Relaxed surfaces of RbY7Te20 (C2/c)

Miller indices refer to the conventional cell with roughly a = 4.3 Å, b = 27.6 Å, c = 30.4 Å, beta = 90.4°. A slab's termination, or an adsorbate's site, needn't be the most stable one. Unless it was free, the lattice is the bulk crystal's, which may come from another functional.

A (010) slab (2 Rb, 40 Te and 14 Y atoms), relaxed in r2SCAN+rVV10:
56
Lattice="4.2662 0 0 0.5271 30.5858 0 0 0 28.3302" pbc="T T F"
Rb 0.395 22.939 7.792
Te 2.304 3.167 9.449
Te 4.256 5.365 9.403
Te 2.265 7.646 9.404
Te 0.274 9.927 9.403
Te 2.226 12.126 9.449
Te 4.234 0.962 9.554
Te 0.295 14.33 9.554
Te 2.394 16.634 9.624
Te 2.663 29.244 9.624
Te 4.39 18.81 9.669
Te 0.667 27.069 9.669
Te 2.639 21.159 9.994
Te 2.418 24.72 9.994
Y 0.132 7.646 11.87
Y 0.09 3.235 11.968
Y 4.44 12.058 11.968
Y 4.543 16.416 12.127
Y 0.514 29.463 12.127
Y 0.382 20.714 12.352
Y 4.675 25.164 12.352
Te 2.23 5.441 12.819
Te 2.3 9.852 12.819
Te 2.159 1.062 12.983
Te 2.371 14.231 12.983
Te 2.456 18.562 13.161
Te 2.601 27.316 13.161
Te 2.528 22.939 13.272
Te 0.132 7.646 15.058
Te 0.059 3.27 15.17
Te 4.471 12.023 15.17
Te 0.289 16.355 15.347
Te 4.768 29.524 15.347
Te 0.36 20.734 15.511
Te 4.697 25.145 15.511
Y 2.252 5.422 15.978
Y 2.278 9.871 15.978
Y 2.146 1.123 16.203
Y 2.384 14.17 16.203
Y 2.486 18.528 16.362
Y 2.571 27.351 16.362
Y 2.528 22.939 16.461
Te 0.243 5.866 18.336
Te 4.287 9.427 18.336
Te 4.264 1.342 18.706
Te 1.993 3.517 18.661
Te 2.537 11.776 18.661
Te 0.266 13.951 18.706
Te 2.365 16.255 18.777
Te 2.692 29.623 18.777
Te 0.435 18.46 18.881
Te 2.387 20.658 18.927
Te 0.395 22.939 18.926
Te 2.67 25.22 18.927
Te 4.622 27.419 18.881
Rb 2.265 7.646 20.538

A (001) slab (2 Rb, 40 Te and 14 Y atoms), relaxed in r2SCAN+rVV10 with the first 38 atoms held:
56
Lattice="4.2662 0 0 2.1331 13.6097 0 0 0 46.8371" pbc="T T F"
Te 2.097 2.673 14.361
Te 4.088 8.099 14.698
Y 4.118 4.967 14.75
Te 6.062 11.466 14.805
Te 3.811 2.222 16.623
Te 1.925 5.784 16.896
Y 1.943 8.989 16.919
Te 4.144 11.559 16.975
Te 1.892 2.175 18.782
Y 4.02 4.709 18.997
Te 4.025 7.992 19.063
Te 1.844 11.485 19.131
Te 4.028 2.125 21.087
Te 1.847 5.618 21.154
Y 1.852 8.901 21.22
Te 3.98 11.435 21.435
Te 1.728 2.051 23.243
Y 3.929 4.62 23.299
Te 3.947 7.826 23.322
Te 2.062 11.388 23.594
Te 4.076 2.143 25.412
Te 1.784 5.511 25.519
Y 1.754 8.642 25.467
Te 3.775 10.936 25.857
Te 1.738 2.269 27.755
Y 3.871 4.65 27.755
Te 3.871 7.806 27.755
Rb 6.004 13.02 27.755
Te 3.966 10.936 29.654
Te 1.692 5.511 29.991
Y 1.722 8.642 30.043
Te 3.666 2.143 30.098
Te 5.68 11.388 31.916
Y 3.813 4.62 32.212
Te 3.795 7.826 32.189
Te 1.748 2.051 32.268
Te 3.762 11.435 34.075
Y 1.623 8.901 34.29
Te 3.973 10.459 7.444
Te 1.969 5.523 8.115
Y 1.909 8.426 8.566
Te 2.487 11.313 9.682
Y 4.096 4.918 10.311
Te 4.082 7.965 10.635
Te 1.953 2.753 10.86
Te 4.116 11.38 12.086
Rb 4.122 0.56 12.415
Te 1.969 5.872 12.627
Y 1.945 9.072 12.647
Te 1.665 5.697 34.183
Te 3.848 2.289 34.702
Te 5.653 11.384 36.142
Y 3.783 5.062 36.21
Te 3.736 8.075 36.392
Te 1.584 2.735 37.005
Te 3.95 3.697 38.904

A (001) slab (2 Rb, 40 Te and 14 Y atoms), relaxed in r2SCAN+rVV10 with the first 38 atoms held:
56
Lattice="4.2662 0 0 2.1331 13.6097 0 0 0 46.8371" pbc="T T F"
Te 2.097 2.673 14.361
Te 4.088 8.099 14.698
Y 4.118 4.967 14.75
Te 6.062 11.466 14.805
Te 3.811 2.222 16.623
Te 1.925 5.784 16.896
Y 1.943 8.989 16.919
Te 4.144 11.559 16.975
Te 1.892 2.175 18.782
Y 4.02 4.709 18.997
Te 4.025 7.992 19.063
Te 1.844 11.485 19.131
Te 4.028 2.125 21.087
Te 1.847 5.618 21.154
Y 1.852 8.901 21.22
Te 3.98 11.435 21.435
Te 1.728 2.051 23.243
Y 3.929 4.62 23.299
Te 3.947 7.826 23.322
Te 2.062 11.388 23.594
Te 4.076 2.143 25.412
Te 1.784 5.511 25.519
Y 1.754 8.642 25.467
Te 3.775 10.936 25.857
Te 1.738 2.269 27.755
Y 3.871 4.65 27.755
Te 3.871 7.806 27.755
Rb 6.004 13.02 27.755
Te 3.966 10.936 29.654
Te 1.692 5.511 29.991
Y 1.722 8.642 30.043
Te 3.666 2.143 30.098
Te 5.68 11.388 31.916
Y 3.813 4.62 32.212
Te 3.795 7.826 32.189
Te 1.748 2.051 32.268
Te 3.762 11.435 34.075
Y 1.623 8.901 34.29
Te 3.971 10.499 7.464
Te 1.974 5.568 8.069
Y 1.906 8.458 8.567
Te 2.477 11.33 9.709
Y 4.101 4.92 10.265
Te 4.081 7.968 10.635
Te 1.96 2.758 10.77
Te 4.119 11.387 12.105
Rb 4.127 0.586 12.381
Te 1.965 5.846 12.608
Y 1.946 9.068 12.645
Te 1.66 5.698 34.181
Te 3.851 2.275 34.677
Te 5.652 11.377 36.144
Y 3.775 5.05 36.204
Te 3.734 8.067 36.39
Te 1.577 2.72 36.985
Te 3.966 3.677 38.892

A (001) slab (2 Rb, 40 Te and 14 Y atoms), relaxed in r2SCAN+rVV10 with the first 36 atoms held:
56
Lattice="4.2662 0 0 2.1331 13.6097 0 0 0 44.5872" pbc="T T F"
Te 3.762 11.435 14.27
Y 1.623 8.901 14.485
Te 3.713 2.125 14.619
Te 1.628 5.618 14.551
Te 3.717 7.992 16.642
Te 5.898 11.485 16.574
Y 3.722 4.709 16.708
Te 1.583 2.175 16.923
Te 3.597 11.559 18.731
Te 1.55 5.784 18.81
Y 1.532 8.989 18.787
Te 3.931 2.222 19.082
Te 5.946 11.466 20.9
Y 3.624 4.967 20.955
Te 3.653 8.099 21.007
Te 1.379 2.673 21.344
Rb 3.607 0.59 23.243
Te 1.474 5.803 23.243
Y 1.474 8.959 23.243
Te 3.607 11.341 23.243
Te 1.57 2.673 25.141
Y 3.591 4.967 25.531
Te 3.561 8.099 25.479
Te 5.535 11.466 25.586
Te 3.283 2.222 27.404
Te 1.398 5.784 27.676
Y 1.416 8.989 27.699
Te 3.617 11.559 27.755
Te 1.365 2.175 29.563
Y 3.493 4.709 29.778
Te 3.498 7.992 29.844
Te 5.583 11.485 29.912
Te 3.501 2.125 31.867
Te 1.32 5.618 31.935
Y 5.592 8.901 32.001
Te 3.453 11.435 32.216
Te 1.617 2.851 7.396
Rb 6.044 13.364 7.745
Te 3.767 7.727 7.977
Y 3.749 4.755 8.484
Te 3.997 11 9.728
Y 1.684 8.602 10.117
Te 3.711 2.16 10.289
Te 1.625 5.528 10.512
Te 5.663 11.412 12.044
Te 1.687 1.979 12.391
Te 3.759 7.871 12.411
Y 3.768 4.56 12.546
Te 3.365 7.789 33.946
Te 1.241 2.006 34.123
Y 3.476 4.641 34.093
Te 5.82 11.257 34.491
Y 5.419 8.498 35.952
Te 3.634 2.376 36.188
Te 1.311 5.497 36.244
Te 3.194 10.572 36.856

A (001) slab (2 Rb, 40 Te and 14 Y atoms), relaxed in r2SCAN+rVV10 with the first 36 atoms held:
56
Lattice="4.2662 0 0 2.1331 13.6097 0 0 0 44.5872" pbc="T T F"
Te 3.762 11.435 14.27
Y 1.623 8.901 14.485
Te 3.713 2.125 14.619
Te 1.628 5.618 14.551
Te 3.717 7.992 16.642
Te 5.898 11.485 16.574
Y 3.722 4.709 16.708
Te 1.583 2.175 16.923
Te 3.597 11.559 18.731
Te 1.55 5.784 18.81
Y 1.532 8.989 18.787
Te 3.931 2.222 19.082
Te 5.946 11.466 20.9
Y 3.624 4.967 20.955
Te 3.653 8.099 21.007
Te 1.379 2.673 21.344
Rb 3.607 0.59 23.243
Te 1.474 5.803 23.243
Y 1.474 8.959 23.243
Te 3.607 11.341 23.243
Te 1.57 2.673 25.141
Y 3.591 4.967 25.531
Te 3.561 8.099 25.479
Te 5.535 11.466 25.586
Te 3.283 2.222 27.404
Te 1.398 5.784 27.676
Y 1.416 8.989 27.699
Te 3.617 11.559 27.755
Te 1.365 2.175 29.563
Y 3.493 4.709 29.778
Te 3.498 7.992 29.844
Te 5.583 11.485 29.912
Te 3.501 2.125 31.867
Te 1.32 5.618 31.935
Y 5.592 8.901 32.001
Te 3.453 11.435 32.216
Te 1.592 2.891 7.271
Rb 5.992 13.448 7.692
Te 3.758 7.712 7.993
Y 3.73 4.699 8.451
Te 4 11.001 9.715
Y 1.681 8.6 10.13
Te 3.699 2.149 10.314
Te 1.614 5.511 10.494
Te 5.643 11.42 12.031
Te 1.698 1.981 12.421
Te 3.756 7.871 12.41
Y 3.768 4.554 12.535
Te 3.384 7.788 33.934
Te 1.238 1.969 34.112
Y 3.469 4.635 34.115
Te 5.855 11.26 34.505
Y 5.437 8.485 35.944
Te 3.583 2.291 36.149
Te 1.32 5.504 36.239
Te 3.202 10.565 36.858

A (011) slab (4 Rb, 80 Te and 28 Y atoms), relaxed in r2SCAN+rVV10 with the first 84 atoms held:
112
Lattice="4.2662 0 0 0.5271 40.9437 0 0 0 40.0831" pbc="T T F"
Te 2.11 18.55 12.381
Y 1.887 1.585 12.654
Y 2.249 27.844 12.768
Te 2.001 10.875 13.263
Te 2.155 22.611 13.376
Te 4.388 37.59 13.491
Te 4.322 25.698 13.585
Te 4.458 16.969 13.852
Y 4.249 20.396 14.132
Te 4.494 29.66 14.223
Y 4.076 5.983 14.469
Rb 2.265 32.463 14.518
Te 3.981 0.577 14.766
Te 3.929 9.208 14.915
Te 2.47 36.03 15.002
Te 1.892 3.718 15.15
Rb 4.134 12.775 15.399
Y 2.323 39.256 15.447
Te 1.906 15.579 15.693
Y 2.15 24.843 15.785
Te 1.941 28.27 16.064
Te 2.078 19.54 16.332
Te 2.011 7.649 16.426
Te 4.244 22.628 16.54
Te 4.398 34.364 16.653
Y 4.151 17.395 17.148
Y 3.986 2.71 17.263
Te 4.289 26.688 17.535
Te 4.444 38.189 17.589
Te 3.977 5.989 17.804
Te 1.814 0.426 17.857
Te 2.06 32.53 18.117
Te 2.097 12.742 18.217
Y 2.265 35.947 18.432
Y 2.059 21.689 18.711
Te 2.159 25 19.104
Te 1.847 4.235 19.299
Te 2.001 16.241 19.293
Te 3.811 10.752 19.384
Te 4.181 19.438 19.522
Te 4.408 30.848 19.49
Y 4.414 40.31 19.893
Y 4.118 13.977 20.19
Te 4.125 23.438 20.593
Te 4.352 34.849 20.562
Te 4.195 2.59 20.699
Te 1.892 9.108 20.784
Te 2.265 38.045 20.79
Te 2.107 29.286 20.979
Y 2.207 32.598 21.372
Y 2.001 18.34 21.651
Te 1.642 0.6 21.866
Te 2.207 21.756 21.966
Te 1.925 12.917 22.226
Te 4.028 7.354 22.279
Te 4.088 16.097 22.495
Te 4.243 27.598 22.548
Y 4.02 10.632 22.82
Y 4.382 36.892 22.935
Te 4.134 19.923 23.43
Te 4.288 31.659 23.543
Te 1.728 5.694 23.657
Te 2.189 34.746 23.751
Te 2.325 26.017 24.019
Y 2.116 29.443 24.298
Te 2.36 38.707 24.39
Y 1.943 15.031 24.636
Rb 3.871 0.567 24.684
Te 1.847 9.625 24.933
Te 1.796 18.256 25.081
Te 4.076 4.134 25.168
Te 4.025 12.766 25.317
Y 3.929 7.36 25.614
Rb 2.001 21.823 25.565
Te 4.039 24.627 25.86
Y 4.283 33.891 25.951
Te 4.074 37.317 26.231
Te 4.211 28.588 26.498
Te 4.144 16.697 26.593
Te 2.111 31.675 26.707
Te 1.738 2.468 26.82
Y 2.018 26.442 27.315
Y 1.852 11.758 27.429
Te 2.156 35.736 27.702
Te 4.267 3.873 7.946
Te 4.09 23.827 8.117
Te 1.668 1.946 9.14
Te 2.156 22.077 9.232
Te 4.055 7.423 9.275
Y 1.974 5.141 9.972
Te 2.111 26.053 10.43
Te 4.101 0.199 10.588
Te 4.156 20.469 10.783
Y 4.246 23.75 11.199
Y 4.091 8.94 11.821
Te 4.044 3.893 12.047
Te 2.388 39.31 12.095
Te 1.938 6.919 12.477
Te 1.801 6.424 27.606
Te 3.962 9.449 28.036
Te 1.879 14.976 27.988
Y 3.915 4.403 28.262
Y 4.287 30.537 28.884
Te 4.377 33.817 29.3
Te 3.904 13.143 29.495
Te 2.156 28.234 29.653
Y 1.765 8.202 30.111
Te 3.95 5.92 30.808
Te 2.071 11.396 30.943
Te 2.111 32.21 30.851
Te 4.442 30.459 31.966
Te 3.738 9.47 32.137

A (011) slab (6 Rb, 120 Te and 42 Y atoms), relaxed in r2SCAN+rVV10 with the first 86 atoms held:
168
Lattice="4.2662 0 0 0.5271 40.9437 0 0 0 50.2498" pbc="T T F"
Te 4.289 26.688 17.535
Te 4.444 38.189 17.589
Te 3.977 5.989 17.804
Te 1.814 0.426 17.857
Te 2.06 32.53 18.117
Te 2.097 12.742 18.217
Y 2.265 35.947 18.432
Y 2.059 21.689 18.711
Te 2.159 25 19.104
Te 1.847 4.235 19.299
Te 2.001 16.241 19.293
Te 3.811 10.752 19.384
Te 4.181 19.438 19.522
Te 4.408 30.848 19.49
Y 4.414 40.31 19.893
Y 4.118 13.977 20.19
Te 4.125 23.438 20.593
Te 4.352 34.849 20.562
Te 4.195 2.59 20.699
Te 1.892 9.108 20.784
Te 2.265 38.045 20.79
Te 2.107 29.286 20.979
Y 2.207 32.598 21.372
Y 2.001 18.34 21.651
Te 1.642 0.6 21.866
Te 2.207 21.756 21.966
Te 1.925 12.917 22.226
Te 4.028 7.354 22.279
Te 4.088 16.097 22.495
Te 4.243 27.598 22.548
Y 4.02 10.632 22.82
Y 4.382 36.892 22.935
Te 4.134 19.923 23.43
Te 4.288 31.659 23.543
Te 1.728 5.694 23.657
Te 2.189 34.746 23.751
Te 2.325 26.017 24.019
Y 2.116 29.443 24.298
Te 2.36 38.707 24.39
Y 1.943 15.031 24.636
Rb 3.871 0.567 24.684
Te 1.847 9.625 24.933
Te 1.796 18.256 25.081
Te 4.076 4.134 25.168
Te 4.025 12.766 25.317
Y 3.929 7.36 25.614
Rb 2.001 21.823 25.565
Te 4.039 24.627 25.86
Y 4.283 33.891 25.951
Te 4.074 37.317 26.231
Te 4.211 28.588 26.498
Te 4.144 16.697 26.593
Te 2.111 31.675 26.707
Te 1.738 2.468 26.82
Y 2.018 26.442 27.315
Y 1.852 11.758 27.429
Te 2.156 35.736 27.702
Te 1.784 6.293 27.755
Te 3.947 9.474 28.024
Te 1.844 15.037 27.971
Te 3.666 0.634 28.283
Te 4.23 21.79 28.384
Y 3.871 4.051 28.599
Y 4.193 30.736 28.878
Te 4.292 34.048 29.271
Te 3.98 13.282 29.466
Te 4.134 25.289 29.46
Te 1.677 19.8 29.551
Te 2.047 28.485 29.688
Te 2.275 39.896 29.657
Y 1.754 8.414 30.06
Y 1.985 23.024 30.357
Te 1.692 2.953 30.728
Te 1.991 32.486 30.76
Te 2.062 11.638 30.865
Te 3.871 6.149 30.956
Te 4.025 18.156 30.951
Te 4.241 38.334 31.146
Y 3.813 0.702 31.539
Y 4.134 27.387 31.818
Te 3.775 9.648 32.032
Te 4.34 30.804 32.133
Te 1.895 16.401 32.446
Te 4.058 21.965 32.393
Te 1.955 25.145 32.661
Te 2.11 36.646 32.715
Te 4.23 3.862 8.019
Te 3.231 24.474 8.564
Te 1.656 1.928 9.18
Te 3.88 7.325 9.2
Te 1.919 22.061 9.37
Y 1.939 5.062 10.073
Te 4.062 0.21 10.625
Te 1.85 25.644 10.718
Te 3.989 20.282 10.805
Y 4.05 23.425 11.442
Y 3.905 8.86 11.795
Te 3.995 3.865 12.129
Te 2.374 39.351 12.105
Te 1.755 10.92 12.346
Te 1.832 18.568 12.39
Te 4.303 29.845 12.548
Te 1.807 6.819 12.597
Y 1.874 1.634 12.673
Y 2.182 27.874 13.049
Te 1.98 22.524 13.544
Te 4.367 37.659 13.503
Te 4.326 25.67 13.681
Te 4.257 16.934 13.905
Y 4.085 20.334 14.207
Rb 2.181 32.05 14.417
Y 3.968 5.915 14.653
Rb 3.855 12.724 14.679
Te 3.954 0.584 14.791
Te 3.963 9.223 14.948
Te 2.464 35.981 14.972
Te 1.831 3.675 15.234
Y 2.307 39.264 15.442
Te 1.682 15.463 15.717
Y 2.119 24.824 15.888
Te 1.943 28.25 16.083
Te 1.974 19.484 16.367
Te 1.957 7.766 16.47
Te 4.191 22.596 16.59
Te 4.352 34.322 16.579
Y 4.052 17.351 17.197
Y 3.963 2.691 17.317
Y 1.909 19.699 32.933
Y 1.82 5.04 33.053
Te 2.047 29.012 33.671
Te 2.208 40.738 33.66
Te 3.916 14.624 33.78
Te 3.899 2.907 33.883
Te 4.456 35.084 34.167
Y 4.28 38.51 34.362
Te 4.19 6.927 34.532
Y 4.092 24.07 34.808
Te 4.041 18.716 35.015
Te 1.909 13.167 35.302
Te 3.936 27.353 35.278
Te 1.918 21.806 35.458
Rb 2.017 9.667 35.571
Y 1.905 16.475 35.596
Rb 4.218 31.284 35.833
Y 1.788 2.057 36.043
Te 1.615 5.456 36.345
Te 2.073 37.664 36.569
Te 2.032 25.675 36.747
Te 4.419 40.81 36.706
Y 4.217 35.46 37.201
Y 3.998 20.757 37.577
Te 4.065 15.571 37.653
Te 2.096 33.489 37.702
Te 4.04 3.823 37.86
Te 4.118 11.471 37.904
Te 1.877 18.525 38.12
Te 4.025 23.983 38.145
Y 1.968 13.531 38.455
Y 2.349 39.909 38.808
Te 1.883 2.108 39.445
Te 4.549 37.69 39.531
Te 1.81 22.18 39.624
Y 3.933 17.328 40.177
Te 3.953 0.329 40.88
Te 1.992 15.065 41.05
Te 4.216 20.462 41.069
Te 3.168 38.86 41.686
Te 1.642 18.528 42.231

A (011) slab (6 Rb, 120 Te and 42 Y atoms), relaxed in r2SCAN+rVV10 with the first 86 atoms held:
168
Lattice="4.2662 0 0 0.5271 40.9437 0 0 0 50.2498" pbc="T T F"
Te 4.289 26.688 17.535
Te 4.444 38.189 17.589
Te 3.977 5.989 17.804
Te 1.814 0.426 17.857
Te 2.06 32.53 18.117
Te 2.097 12.742 18.217
Y 2.265 35.947 18.432
Y 2.059 21.689 18.711
Te 2.159 25 19.104
Te 1.847 4.235 19.299
Te 2.001 16.241 19.293
Te 3.811 10.752 19.384
Te 4.181 19.438 19.522
Te 4.408 30.848 19.49
Y 4.414 40.31 19.893
Y 4.118 13.977 20.19
Te 4.125 23.438 20.593
Te 4.352 34.849 20.562
Te 4.195 2.59 20.699
Te 1.892 9.108 20.784
Te 2.265 38.045 20.79
Te 2.107 29.286 20.979
Y 2.207 32.598 21.372
Y 2.001 18.34 21.651
Te 1.642 0.6 21.866
Te 2.207 21.756 21.966
Te 1.925 12.917 22.226
Te 4.028 7.354 22.279
Te 4.088 16.097 22.495
Te 4.243 27.598 22.548
Y 4.02 10.632 22.82
Y 4.382 36.892 22.935
Te 4.134 19.923 23.43
Te 4.288 31.659 23.543
Te 1.728 5.694 23.657
Te 2.189 34.746 23.751
Te 2.325 26.017 24.019
Y 2.116 29.443 24.298
Te 2.36 38.707 24.39
Y 1.943 15.031 24.636
Rb 3.871 0.567 24.684
Te 1.847 9.625 24.933
Te 1.796 18.256 25.081
Te 4.076 4.134 25.168
Te 4.025 12.766 25.317
Y 3.929 7.36 25.614
Rb 2.001 21.823 25.565
Te 4.039 24.627 25.86
Y 4.283 33.891 25.951
Te 4.074 37.317 26.231
Te 4.211 28.588 26.498
Te 4.144 16.697 26.593
Te 2.111 31.675 26.707
Te 1.738 2.468 26.82
Y 2.018 26.442 27.315
Y 1.852 11.758 27.429
Te 2.156 35.736 27.702
Te 1.784 6.293 27.755
Te 3.947 9.474 28.024
Te 1.844 15.037 27.971
Te 3.666 0.634 28.283
Te 4.23 21.79 28.384
Y 3.871 4.051 28.599
Y 4.193 30.736 28.878
Te 4.292 34.048 29.271
Te 3.98 13.282 29.466
Te 4.134 25.289 29.46
Te 1.677 19.8 29.551
Te 2.047 28.485 29.688
Te 2.275 39.896 29.657
Y 1.754 8.414 30.06
Y 1.985 23.024 30.357
Te 1.692 2.953 30.728
Te 1.991 32.486 30.76
Te 2.062 11.638 30.865
Te 3.871 6.149 30.956
Te 4.025 18.156 30.951
Te 4.241 38.334 31.146
Y 3.813 0.702 31.539
Y 4.134 27.387 31.818
Te 3.775 9.648 32.032
Te 4.34 30.804 32.133
Te 1.895 16.401 32.446
Te 4.058 21.965 32.393
Te 1.955 25.145 32.661
Te 2.11 36.646 32.715
Te 4.204 3.825 8.026
Te 3.222 24.458 8.565
Te 1.658 1.921 9.191
Te 3.95 7.274 9.254
Te 1.916 22.044 9.375
Y 1.903 5.103 10.069
Te 4.057 0.213 10.648
Te 1.847 25.63 10.721
Te 3.995 20.262 10.818
Y 4.049 23.41 11.443
Y 3.894 8.907 11.8
Te 3.978 3.879 12.13
Te 2.359 39.35 12.111
Te 1.74 10.979 12.155
Te 1.833 18.549 12.398
Te 4.31 29.839 12.532
Te 1.806 6.849 12.616
Y 1.861 1.649 12.69
Y 2.19 27.866 13.038
Te 1.98 22.513 13.547
Te 4.365 37.657 13.507
Te 4.327 25.664 13.681
Te 4.254 16.915 13.916
Y 4.084 20.32 14.209
Rb 2.186 32.037 14.407
Rb 3.838 12.723 14.506
Y 3.973 5.934 14.657
Te 3.95 0.584 14.798
Te 3.943 9.221 14.966
Te 2.447 35.975 14.978
Te 1.832 3.684 15.238
Y 2.305 39.264 15.445
Te 1.678 15.424 15.729
Y 2.12 24.815 15.886
Te 1.956 28.262 16.075
Te 1.975 19.473 16.37
Te 1.965 7.754 16.494
Te 4.191 22.591 16.591
Te 4.346 34.318 16.58
Y 4.054 17.335 17.196
Y 3.964 2.696 17.318
Y 1.909 19.695 32.932
Y 1.819 5.055 33.054
Te 2.054 29.016 33.67
Te 2.208 40.743 33.659
Te 3.907 14.637 33.756
Te 3.898 2.918 33.879
Te 4.444 35.072 34.175
Y 4.28 38.519 34.364
Te 4.194 6.966 34.521
Y 4.094 24.07 34.804
Te 4.04 18.706 35.012
Te 1.929 13.169 35.283
Te 3.952 27.36 35.271
Te 1.922 21.807 35.452
Y 1.899 16.457 35.592
Rb 2.034 9.667 35.743
Rb 4.214 31.297 35.843
Y 1.788 2.07 36.04
Te 1.618 5.476 36.334
Te 2.073 37.67 36.569
Te 2.034 25.677 36.743
Te 4.419 40.821 36.703
Y 4.209 35.468 37.212
Te 4.067 15.541 37.633
Y 4.011 20.741 37.56
Te 2.09 33.495 37.718
Te 4.039 3.842 37.852
Te 4.132 11.411 38.094
Te 1.894 18.511 38.12
Te 4.04 23.984 38.139
Y 1.979 13.484 38.45
Y 2.35 39.924 38.807
Te 1.877 2.128 39.432
Te 4.553 37.704 39.529
Te 1.815 22.177 39.602
Y 3.969 17.287 40.181
Te 3.956 0.347 40.875
Te 1.922 15.116 40.996
Te 4.214 20.469 41.059
Te 3.177 38.876 41.685
Te 1.668 18.566 42.224

A (130) slab (6 Rb, 120 Te and 42 Y atoms), relaxed in r2SCAN+rVV10 with the first 62 atoms held:
168
Lattice="15.0391 0 0 0.2243 30.5895 0 0 0 29.4909" pbc="T T F"
Te 3.735 5.237 12.408
Te 3.774 9.71 12.394
Rb 9.228 22.765 12.564
Rb 10.183 7.463 13.066
Te 0.598 20.519 13.237
Te 0.637 24.991 13.223
Te 0.72 3.025 13.346
Te 0.784 11.892 13.346
Te 0.667 16.153 13.272
Te 0.76 29.356 13.279
Te 0.769 7.458 13.354
Te 11.798 11.617 13.533
Te 6.475 20.852 13.492
Te 11.788 25.093 13.578
Te 6.394 24.646 13.724
Te 11.751 29.418 13.681
Te 6.89 2.939 13.793
Te 6.688 7.452 13.78
Te 11.617 16.077 13.758
Te 6.839 16.425 13.82
Te 6.932 29.067 13.82
Te 11.614 20.402 13.876
Te 11.522 3.287 13.989
Te 6.881 11.962 13.952
Y 3.444 20.447 14.541
Y 3.458 25.022 14.583
Y 3.628 2.981 14.693
Y 3.626 7.437 14.697
Y 3.677 11.894 14.727
Y 3.636 16.197 14.674
Y 3.733 29.268 14.67
Y 13.862 0.9 14.821
Y 13.96 13.971 14.817
Y 13.918 18.274 14.764
Y 13.97 22.731 14.794
Y 13.967 27.187 14.798
Y 14.138 5.146 14.908
Y 14.151 9.722 14.95
Te 10.714 18.206 15.539
Te 6.073 26.881 15.502
Te 5.982 9.766 15.615
Te 10.663 1.102 15.671
Te 10.756 13.743 15.671
Te 5.978 14.091 15.733
Te 10.907 22.716 15.711
Te 10.706 27.229 15.697
Te 5.844 0.751 15.81
Te 11.201 5.522 15.767
Te 5.807 5.075 15.913
Te 11.12 9.316 15.999
Te 5.797 18.551 15.958
Te 1.772 18.276 16.145
Te 1.787 22.71 16.137
Te 1.836 27.144 16.145
Te 1.796 0.812 16.212
Te 1.889 14.015 16.219
Te 1.919 5.177 16.268
Te 1.959 9.649 16.254
Rb 7.412 22.705 16.425
Rb 8.368 7.403 16.926
Te 13.821 20.458 17.097
Te 13.861 24.931 17.083
Te 14.78 13.923 8.141
Te 14.642 27.155 8.096
Te 6.548 20.419 8.277
Rb 10.805 22.691 8.47
Te 7.648 29.124 9.236
Te 7.552 7.874 9.326
Te 2.249 20.567 9.325
Te 2.472 24.897 9.289
Te 2.584 2.99 9.431
Te 2.786 11.863 9.425
Te 2.659 16.233 9.37
Te 2.688 29.336 9.393
Te 2.324 7.479 9.457
Te 7.891 12.219 9.5
Te 13.618 24.945 9.533
Te 13.698 16.156 9.631
Te 7.081 22.881 9.578
Te 13.808 11.82 9.663
Te 13.722 29.387 9.664
Te 13.441 20.354 9.94
Te 13.369 3.322 10.079
Te 7.267 18.533 10.173
Y 4.883 20.58 10.837
Y 4.938 24.923 10.838
Y 0.814 0.843 10.947
Y 5.037 7.465 10.943
Y 0.988 14.013 10.92
Y 0.795 18.288 10.879
Y 0.778 22.811 10.871
Te 7.471 26.877 10.864
Y 0.89 27.198 10.875
Y 1.051 5.151 11.033
Y 1.06 9.855 11.001
Y 5.139 16.292 10.999
Y 5.203 29.211 11.034
Y 5.112 2.91 11.085
Y 5.272 11.997 11.083
Te 7.757 9.915 11.16
Te 7.408 0.703 11.311
Te 7.566 14.342 11.616
Te 13.125 5.615 11.656
Te 12.566 18.227 11.681
Te 12.595 1.111 11.753
Te 7.466 4.991 11.781
Te 12.603 13.906 11.829
Te 12.69 22.756 11.783
Te 12.595 27.275 11.806
Te 12.972 9.458 12.03
Te 3.517 18.336 12.398
Te 3.465 22.774 12.389
Te 3.578 27.118 12.414
Te 3.513 0.836 12.504
Te 3.656 14.083 12.5
Te 13.939 16.085 16.991
Te 14.082 29.332 16.987
Te 14.017 3.05 17.077
Te 14.13 7.394 17.102
Te 14.078 11.832 17.093
Te 4.623 20.71 17.461
Te 5 2.894 17.684
Te 4.905 7.412 17.708
Te 4.992 16.262 17.662
Te 10.129 25.177 17.71
Te 5 29.057 17.738
Te 5.029 11.941 17.81
Te 4.471 24.553 17.835
Te 10.029 15.826 17.875
Te 10.188 29.465 18.179
Te 9.838 20.253 18.331
Y 12.323 18.171 18.408
Y 12.483 27.258 18.406
Y 12.392 0.957 18.457
Y 12.456 13.876 18.492
Y 1.496 20.313 18.489
Y 12.558 22.703 18.548
Y 1.505 25.017 18.458
Y 1.742 29.325 18.544
Y 1.666 2.97 18.615
Te 10.124 3.291 18.626
Y 1.778 7.358 18.62
Y 1.761 11.88 18.612
Y 1.568 16.155 18.571
Y 12.657 5.245 18.653
Y 12.712 9.588 18.654
Te 10.328 11.635 19.318
Te 4.226 26.846 19.412
Te 4.155 9.814 19.551
Te 3.874 0.781 19.827
Te 3.787 18.348 19.828
Te 10.515 7.287 19.913
Te 3.897 14.012 19.859
Te 3.977 5.223 19.957
Te 9.704 17.949 19.991
Te 0.232 22.689 20.034
Te 14.908 0.832 20.097
Te 14.936 13.935 20.12
Te 14.809 18.305 20.066
Te 15.012 27.178 20.06
Te 0.084 5.271 20.202
Te 0.307 9.601 20.166
Te 10.043 22.294 20.165
Te 9.948 1.044 20.255
Rb 6.79 7.477 21.02
Te 11.047 9.749 21.214
Te 2.953 3.013 21.395
Te 2.815 16.245 21.35
